Relaxed structures: amorphous Ge13Sb9Te78

A learned potential made each cell by melting and quenching, and DFT then relaxed it at 0 K.

A cell of the glass, with its volume free (Ge13Sb8Te76), relaxed in r2SCAN+rVV10:
97
Lattice="15.0903 0 0 0 15.0903 0 0 0 15.0903" pbc="T T T"
Te 6.354 6.026 0.429
Te 6.358 14.164 0.497
Te 14.76 2.447 0.827
Te 10.915 14.946 1.104
Te 1.401 13.391 1.168
Te 6.365 2.921 1.475
Te 14.732 9.515 1.482
Te 11.67 10.848 1.537
Te 9.115 3.778 1.693
Te 12.163 4.471 1.686
Te 8.806 11.152 1.662
Te 5.509 11.757 1.702
Te 11.235 7.073 2.045
Ge 2.147 6.925 2.267
Te 8.825 14.838 2.931
Ge 5.911 6.39 3.018
Ge 13.536 7.827 3.028
Te 2.412 1.243 3.08
Te 3.08 12.156 3.068
Te 3.754 5.107 3.642
Te 0.019 5.806 3.574
Ge 9.446 2.114 3.836
Te 5.807 8.89 3.859
Te 8.607 9.471 3.873
Te 13.743 13.577 4.128
Te 2.567 8.861 4.23
Te 0.124 11.09 4.227
Te 7.949 5.621 4.534
Te 4.729 0.729 4.651
Te 11.894 2.089 4.677
Te 12.584 9.405 4.912
Te 0.448 1.282 5.121
Te 7.575 2.991 5.437
Sb 7.468 12.722 5.474
Te 11.415 12.966 5.516
Te 11.622 5.263 5.658
Te 4.873 11.694 6.008
Sb 3.135 13.915 5.99
Te 1.379 3.737 6.256
Sb 2.531 6.928 6.275
Te 10.763 7.765 6.412
Te 7.356 0.023 6.906
Ge 14.023 5.147 6.914
Te 1.092 11.101 7.012
Te 14.861 7.709 7.136
Sb 11.125 0.94 7.375
Te 8.579 11.127 7.536
Te 7.574 6.639 7.615
Te 5.26 4.821 7.929
Ge 12.409 12.426 7.893
Te 14.859 13.393 7.919
Te 13.848 1.441 8.038
Te 3.761 8.717 8.087
Te 2.938 2.649 8.228
Te 12.304 9.986 8.826
Te 3.651 14.624 8.783
Te 10.458 3.204 9.06
Te 13.352 4.181 9.347
Ge 4.054 6.587 9.527
Sb 7.692 12.955 9.541
Te 4.9 12.246 9.628
Te 11.178 13.839 9.713
Ge 0.147 7.612 9.786
Te 7.823 2.089 9.875
Te 1.702 5.511 10.138
Te 7.984 7.798 10.149
Te 12.772 6.929 10.352
Te 1.009 9.924 10.705
Ge 13.673 10.92 10.865
Sb 13.93 13.643 11.002
Sb 9.504 5.611 11.281
Te 7.041 4.259 11.462
Te 8.356 10.948 11.573
Te 5.337 7.424 11.705
Te 8.816 0.246 11.861
Te 0.353 2.324 11.917
Te 1.741 13.16 12.086
Te 4.485 0.853 12.318
Te 12.508 9.674 12.835
Te 11.293 2.812 12.922
Te 2.797 7.392 13.247
Te 5.171 13.402 13.16
Te 9.161 12.607 13.637
Te 12.949 13.984 13.728
Te 10.06 6.725 13.844
Te 14.375 6.185 13.85
Sb 0.702 0.465 14.019
Te 7.437 1.622 14.037
Ge 0.58 3.949 13.976
Ge 11.64 11.727 14.131
Ge 12.027 5.007 14.185
Te 0.999 11.52 14.204
Te 3.126 4.593 14.295
Te 3.385 1.573 14.784
Te 6.568 8.724 14.751
Te 3.884 9.517 14.806
Ge 9.853 1.943 14.949

A cell of the glass, with its volume free (Ge13Sb10Te79), relaxed in r2SCAN+rVV10:
102
Lattice="15.3042 0 0 0 15.3042 0 0 0 15.3042" pbc="T T T"
Ge 11.892 9.854 0.578
Ge 15.045 3.499 0.884
Te 8.748 1.164 1.009
Te 14.464 6.074 0.994
Te 6.291 4.792 1.104
Te 10.289 5.123 1.118
Te 13.045 1.786 1.221
Te 10.339 13.806 1.8
Te 6.021 8.142 2.129
Te 3.453 1.96 2.166
Te 1.956 9.304 2.247
Te 9.844 10.087 2.184
Te 13.782 9.364 2.262
Te 1.755 12.465 2.266
Te 4.547 10.43 2.629
Te 2.257 6.509 2.867
Te 11.792 3.64 3.067
Te 12.869 13.416 3.065
Te 1.261 3.346 3.196
Te 6.337 2.893 3.303
Te 6.047 14.32 3.521
Sb 11.925 10.919 4.087
Te 0.227 0.55 4.241
Te 10.358 7.921 4.198
Sb 3.364 14.94 4.231
Te 7.272 11.371 4.359
Te 0.238 12.814 4.548
Te 9.692 14.935 4.475
Te 8.842 3.657 4.832
Te 6.33 7.268 5.056
Ge 1.154 6.843 5.25
Ge 4.767 4.149 5.304
Ge 8.229 9.06 5.264
Te 13.248 1.907 5.439
Te 0.896 9.495 5.455
Te 14.034 5.978 5.644
Sb 6.913 0.68 5.723
Te 9.506 12.481 5.744
Te 3.581 12.315 6.004
Te 4.096 1.548 6.29
Ge 15.075 3.57 6.661
Te 10.675 6.183 6.8
Sb 4.035 8.594 6.928
Te 6.968 3.864 6.992
Te 2.679 5.905 7.15
Te 10.693 1.875 7.326
Te 12.877 10.234 7.303
Te 1 0.495 7.568
Sb 13.811 14.396 7.599
Ge 7.787 6.635 7.673
Te 8.608 9.515 7.853
Ge 11.047 8.467 8.039
Te 1.453 9.559 8.185
Te 5.244 11.211 8.157
Te 7.266 14.582 8.178
Ge 2.678 12.109 8.494
Te 11.444 12.031 8.848
Te 14.578 6.524 8.962
Te 5.225 7.223 9.133
Te 14.012 3.715 9.213
Sb 4.646 14.983 9.177
Te 12.385 0.827 9.328
Te 9.457 2.918 9.674
Te 15.134 13.094 9.779
Sb 11.246 5.235 10.021
Te 5.241 2.216 10.265
Te 2.595 3.118 10.325
Te 1.246 0.63 10.41
Te 8.423 5.972 10.378
Te 11.585 8.378 10.621
Te 5.663 9.493 10.726
Te 8.794 8.732 11.162
Ge 15.289 9.486 11.339
Te 12.942 12.269 11.297
Te 2.598 8.309 11.429
Te 8.769 12.483 11.36
Te 4.977 13.228 11.507
Te 0.13 6.741 11.665
Te 8.521 15.259 12.021
Te 12.576 4.496 12.628
Te 4.395 5.068 12.574
Te 2.108 13.184 12.773
Te 8.243 3.078 12.851
Te 11.535 0.134 13.052
Ge 6.375 14.518 13.365
Te 14.324 0.43 13.804
Te 6.673 6.259 13.752
Sb 8.852 11.187 13.843
Te 0.966 2.888 13.977
Te 11.195 8.154 14.027
Te 15.062 9.784 14.02
Te 14.809 12.783 14.03
Sb 2.484 8.788 14.373
Te 4.876 1.053 14.46
Sb 10.626 2.47 14.514
Te 2.452 5.444 14.49
Te 5.79 8.765 14.499
Te 3.415 11.548 14.575
Te 11.5 12.226 14.67
Ge 12.232 5.907 14.859
Ge 6.954 2.571 15.086
Te 7.138 12.888 15.264

A cell of the glass, with its volume free (Ge13Sb8Te76), relaxed in r2SCAN+rVV10:
97
Lattice="15.1131 0 0 0 15.1131 0 0 0 15.1131" pbc="T T T"
Ge 5.572 7.777 0.345
Te 9.805 4.902 0.414
Te 1.09 10.145 0.405
Te 3.326 0.504 0.528
Te 10.368 10.62 0.657
Ge 10.955 13.135 0.854
Te 14.529 6.681 0.985
Ge 3.222 11.46 1.161
Ge 8.895 14.228 1.685
Te 5.63 5.725 1.903
Te 5.183 9.83 1.925
Te 14.741 14.736 1.856
Te 5.75 1.063 2.122
Te 2.142 3.576 2.067
Te 11.657 7.227 2.161
Te 1.7 8.038 2.199
Te 12.724 3.24 2.369
Te 9.497 1.472 2.723
Ge 14.946 4.661 2.667
Ge 2.077 15.1 2.963
Te 12.085 12.665 3.274
Ge 9.884 10.951 3.43
Te 7.748 12.637 3.365
Te 3.114 12.664 3.417
Te 9.076 7.696 3.511
Ge 13.671 1.165 3.669
Te 12.874 9.063 4.019
Te 4.272 6.761 4.317
Te 8.813 5.028 4.367
Te 4.36 1.886 4.533
Te 11.349 0.084 4.64
Te 0.12 5.988 4.891
Sb 11.607 4.807 5.02
Te 5.396 4.392 5.349
Te 0.377 1.746 5.507
Ge 10.758 8.405 5.512
Te 7.018 9.869 5.58
Sb 6.749 15.107 5.845
Te 10.294 2.576 6.271
Te 3.146 10.178 6.385
Te 14.347 3.986 6.634
Te 14.557 9.362 6.7
Te 9.562 10.434 6.69
Te 4.508 13.607 6.735
Te 2.839 7.444 7.03
Te 0.397 13.502 7.031
Te 11.291 6.581 7.262
Te 7.278 6.785 7.43
Sb 12.738 13.183 7.367
Te 8.913 13.858 7.409
Sb 5.518 11.07 7.819
Te 6.411 1.965 7.888
Te 3.639 4.56 8.172
Te 12.566 10.46 8.225
Te 11.965 1.462 8.276
Sb 1.228 11.154 8.448
Te 2.721 1.847 8.46
Te 8.161 4.755 9.11
Te 5.513 8.085 9.149
Ge 8.121 0.453 9.177
Te 13.718 7.129 9.552
Te 0.363 2.122 9.827
Te 3.412 12.684 9.888
Te 12.35 13.938 10.1
Te 12.192 4.994 10.343
Te 10.009 1.855 10.41
Te 7.606 9.642 10.431
Te 2.583 5.358 10.631
Te 2.042 8.819 10.7
Te 6.713 14.123 10.835
Te 9.748 6.236 10.932
Te 14.728 12.751 11.102
Te 11.492 10.455 11.741
Te 5.593 1.311 12.032
Sb 2.083 2.437 12.043
Sb 5.066 5.81 11.99
Te 14.435 8.293 12.038
Te 5.548 10.349 12.104
Te 2.264 11.255 12.1
Te 9.187 11.994 12.191
Te 7.83 2.913 12.348
Te 11.676 7.945 13.045
Ge 13.519 11.599 13.285
Te 12.561 2.381 13.422
Te 0.667 4.464 13.41
Te 0.841 0.351 13.616
Te 3.645 7.751 13.556
Te 12.314 13.976 13.945
Te 4.814 3.855 14.029
Te 12.269 5.017 14.228
Te 7.924 8.038 14.314
Sb 7.66 10.852 14.396
Te 3.924 13.122 14.374
Te 7.375 14.772 14.8
Te 9.062 2.162 14.914
Ge 14.79 2.305 15.077
Ge 2.738 5.247 15.057

A cell of the glass, with its volume free (Ge13Sb10Te80), relaxed in r2SCAN+rVV10:
103
Lattice="15.404 0 0 0 15.404 0 0 0 15.404" pbc="T T T"
Te 4.192 0.239 0.053
Te 14.488 5.733 0.261
Te 13.278 14.526 0.364
Te 9.052 14.875 0.467
Te 7.934 4.408 0.831
Te 1.792 9.511 0.932
Te 12.45 2.065 1.091
Te 12.025 4.917 1.145
Sb 5.006 7.201 1.139
Ge 3.878 11.166 1.106
Te 1.335 2.345 1.265
Te 12.12 8.17 1.421
Te 2.73 13.598 1.409
Te 7.636 12.697 1.523
Te 9.977 9.992 1.718
Te 4.811 4.409 1.837
Te 2.086 4.668 2.728
Te 9.6 1.711 2.794
Te 14.454 10.661 2.879
Te 14.476 2.161 3.066
Te 8.899 5.699 3.18
Te 3.024 8.05 3.292
Te 5.286 10.807 3.351
Sb 5.756 13.734 3.395
Te 7.158 7.825 3.527
Te 6.884 1.424 3.576
Te 15.355 14.572 3.711
Te 14.711 6.543 4.11
Te 11.909 13.115 4.128
Ge 10.472 10.952 4.181
Te 1.066 11.948 4.311
Te 3.667 1.114 4.472
Ge 13.942 8.939 4.739
Te 10.549 3.366 4.881
Te 4.967 7.122 5.262
Ge 10.383 14.977 5.325
Te 11.4 8.795 5.41
Te 12.432 1.421 5.488
Ge 2.794 3.838 5.472
Ge 1.424 0.342 5.551
Te 8.325 10.932 5.724
Te 7.603 13.575 5.669
Te 0.434 2.66 6.338
Te 13.236 5.712 6.319
Te 4.25 10.348 6.299
Te 7.334 1.846 6.376
Te 2.102 6.424 6.724
Te 8.947 6.467 6.728
Ge 4.85 0.774 6.949
Te 15.19 9.69 6.935
Te 4.466 13.087 6.928
Sb 6.628 4.863 7.414
Te 1.767 14.265 7.714
Te 14.155 14.144 7.889
Te 11.119 14.17 7.889
Ge 12.49 10.246 8.03
Sb 14.935 7.128 8.191
Te 3.896 3.01 8.257
Te 10.648 5.605 8.739
Te 3.068 10.708 8.93
Te 10.294 1.215 9.018
Ge 1.434 1.826 9.047
Te 5.722 7.158 9.072
Te 12.788 2.512 9.151
Sb 3.116 5.962 9.372
Te 7.72 3.259 9.462
Te 9.777 10.566 9.496
Te 12.251 7.942 9.569
Te 0.294 4.272 9.964
Te 5.963 15.358 10.091
Te 14.231 0.32 10.255
Te 1.918 8.481 10.296
Te 13.929 10.411 10.532
Sb 9.018 13.204 10.482
Te 5.598 11.217 10.686
Sb 5.122 2.55 11.111
Ge 11.547 10.919 11.378
Te 2.004 13.11 11.35
Ge 4.605 13.575 11.486
Te 12.538 4.48 11.563
Te 2.507 1.286 11.817
Te 6.43 6.507 11.918
Te 11.37 13.441 12.109
Sb 1.113 3.591 12.611
Te 10.072 3.972 12.65
Te 4.074 5.217 12.639
Te 7.75 11.797 12.605
Sb 4.033 9.256 12.721
Te 14.2 1.984 13.116
Te 13.984 6.839 13.186
Sb 7.966 0.135 13.3
Te 10.654 9.415 13.37
Te 2.037 11.239 13.421
Te 10.672 1.51 13.716
Te 6.359 2.352 13.851
Te 5.59 13.705 13.981
Te 2.725 7.261 14.531
Ge 13.064 9.088 14.459
Te 0.196 15.35 14.521
Te 13.605 11.777 14.693
Ge 10.882 11.925 14.681
Te 7.512 6.737 14.777
Te 5.722 10.05 14.946

A cell of the glass, with its volume free (Ge13Sb8Te76), relaxed in r2SCAN+rVV10:
97
Lattice="15.1254 0 0 0 15.1254 0 0 0 15.1254" pbc="T T T"
Te 14.467 0.537 0.134
Te 7.436 6.919 0.203
Te 1.282 3.955 0.584
Te 12.504 6.724 0.727
Te 4.791 12.506 0.776
Te 11.48 0.441 1.126
Te 8.531 10.25 1.214
Te 9.998 13.134 1.187
Ge 1.511 12.055 1.357
Te 12.338 4.106 1.516
Te 5.663 2.675 1.621
Sb 9.418 4.382 2.024
Te 0.817 6.674 2.045
Te 2.68 14.406 2.3
Te 14.106 12.438 2.407
Te 3.596 6.298 2.828
Te 10.974 10.26 2.881
Sb 6.332 11.312 2.926
Te 6.455 4.839 3.234
Sb 12.185 7.842 3.346
Te 0.341 2.516 3.513
Te 9.24 2.071 3.602
Te 2.53 10.615 3.614
Te 7.523 13.607 3.949
Te 5.457 0.999 3.993
Sb 14.57 5.16 4.036
Te 10.109 6.11 4.255
Ge 2.453 13.088 4.549
Te 7.567 7.571 4.626
Te 3.304 2.868 5.03
Sb 14.909 10.376 5.017
Te 11.581 13.796 4.971
Te 14.96 13.241 5.214
Ge 7.225 3.008 5.252
Ge 3.464 6.497 5.418
Te 11.955 2.59 5.595
Te 8.274 11.157 5.817
Te 4.874 8.714 5.964
Te 0.937 6.469 6.14
Te 4.242 14.047 6.323
Te 14.692 1.953 6.414
Ge 10.673 11.98 6.541
Te 8.618 0.62 6.559
Te 4.795 4.61 6.751
Te 8.924 8.501 6.832
Te 12.322 9.961 6.816
Ge 2.39 1.057 6.911
Ge 11.317 0.301 7.198
Te 8.619 4.801 7.215
Te 1.064 9.697 7.516
Ge 10.99 3.892 7.756
Te 7.392 13.863 8.192
Te 6.029 7.854 8.387
Te 12.604 5.807 8.457
Te 4.168 12.147 8.641
Te 1.404 12.22 8.654
Te 3.613 2.242 8.942
Te 10.455 13.098 8.946
Sb 7.678 2.541 9.005
Te 13.907 1.615 9.257
Ge 13.3 10.24 9.402
Te 13.267 12.964 9.418
Te 10.408 2.303 9.772
Te 1.361 5.12 9.821
Ge 14.037 4.14 9.909
Te 3.835 7.827 10.048
Te 7.119 10.52 10.372
Te 15.088 7.456 10.508
Te 2.789 0.087 10.553
Te 6.938 0.054 10.641
Te 6.708 4.563 10.811
Te 10.919 10.242 10.805
Te 4.37 10.387 11.074
Te 9.599 6.423 11.612
Te 0.718 1.518 11.733
Te 1.077 10.559 11.888
Te 13.288 4.143 12.387
Te 11.081 14.488 12.373
Te 11.625 8.155 12.513
Te 7.295 12.493 12.458
Te 7.65 8.007 12.768
Ge 14.393 6.57 13.014
Sb 14.342 13.884 13.036
Ge 6.992 3.363 13.072
Te 1.988 12.945 13.061
Te 1.827 5.228 13.218
Te 5.659 1.19 13.478
Te 9.55 3.286 13.638
Sb 10.698 11.977 13.668
Te 3.2 7.542 14.036
Ge 9.821 0.765 14.235
Te 6.23 10.557 14.332
Te 1.966 1.415 14.413
Te 1.005 9.187 14.352
Te 5.581 4.985 14.619
Te 13.44 11.573 14.639
Te 7.626 14.641 15.036

A cell of the glass, with its volume free (Ge13Sb10Te80), relaxed in r2SCAN+rVV10:
103
Lattice="15.4249 0 0 0 15.4249 0 0 0 15.4249" pbc="T T T"
Te 3.307 1.366 0.145
Te 5.231 9.362 0.244
Te 4.798 12.12 0.195
Te 0.462 9.476 0.539
Te 15.137 3.598 0.564
Ge 13.234 6.553 0.646
Ge 12.661 2.294 0.735
Te 11.516 8.505 0.702
Te 8.587 10.591 0.668
Te 7.617 2.611 0.831
Ge 10.554 12.338 0.868
Te 14.493 11.88 1.036
Te 5.34 15.215 1.445
Te 11.526 4.688 1.453
Te 5.104 4.545 1.87
Te 9.749 1.242 2.156
Te 1.324 14.002 2.269
Te 7.27 6.34 2.363
Te 3.269 6.611 2.381
Te 14.922 7.134 2.679
Te 1.356 3.566 2.85
Sb 4.005 13.074 2.78
Te 12.896 0.778 3.161
Ge 8.11 10.608 3.27
Te 11.499 12.312 3.288
Te 5.579 10.23 3.783
Te 9.26 8.348 4.048
Te 9.002 12.819 4.335
Te 4.541 2.431 4.351
Te 9.741 3.212 4.368
Te 2.105 9.52 4.394
Te 15.318 11.052 4.449
Te 13.456 8.706 4.479
Te 0.491 1.691 4.765
Ge 12.135 2.391 4.994
Te 11.654 6.303 5.019
Te 13.855 4.431 5.164
Te 5.36 6.741 5.345
Te 3.93 15.213 5.523
Te 1.866 5.595 5.77
Te 8.036 1.195 6.095
Sb 6.52 3.866 6.051
Ge 7.6 7.836 6.1
Sb 5.142 11.303 6.416
Sb 2.448 2.941 6.532
Te 11.047 9.674 6.815
Te 13.007 13.288 6.843
Te 10.624 14.816 6.97
Te 6.272 14.449 7.056
Te 2.851 9.571 7.173
Ge 12.167 1.478 7.294
Ge 11.338 7.119 7.609
Te 7.206 9.896 7.652
Te 2.23 13.829 7.722
Te 8.762 6.218 7.759
Te 14.548 0.494 7.859
Ge 13.85 4.527 7.891
Sb 3.508 6.533 7.944
Te 5.105 3.918 8.444
Te 15.079 10.42 8.427
Te 11.556 3.593 8.739
Te 14.356 6.949 8.719
Te 0.293 2.978 8.865
Ge 13.045 11.906 9.114
Te 3.119 0.6 9.46
Te 10.894 10.512 9.493
Te 8.108 13.713 9.52
Te 5.509 12.337 9.915
Te 1.328 6.341 10.031
Te 1.167 12.275 9.994
Sb 6.786 0.705 10.102
Te 5.427 7.992 10.219
Te 3.323 10.152 10.295
Te 9.148 2.152 10.772
Te 13.674 13.378 11.207
Te 3.638 3.015 11.417
Te 11.047 14.56 11.413
Ge 12.88 5.186 11.581
Te 7.898 9.171 11.599
Te 2.354 14.673 11.726
Te 7.574 4.086 11.99
Sb 15.395 1.187 12.163
Te 10.481 6.426 12.289
Te 4.198 6.652 12.333
Te 6.368 11.338 12.329
Te 13.752 9.034 12.601
Te 6.394 15.354 12.807
Te 10.05 10.706 12.875
Te 12.998 2.965 13.102
Te 1.646 10.275 13.411
Sb 5.558 2.471 13.532
Te 1.614 3.145 13.489
Te 14.435 6.515 13.479
Ge 11.361 8.558 13.527
Te 11.079 0.413 13.887
Ge 3.432 8.494 14.027
Sb 9.356 4.227 14.515
Te 12.476 12.021 14.538
Te 14.785 15.205 14.519
Sb 1.997 14.311 14.971
Te 7.937 6.61 15.122
Te 2.01 6.656 15.36
Te 9.193 14.389 15.414
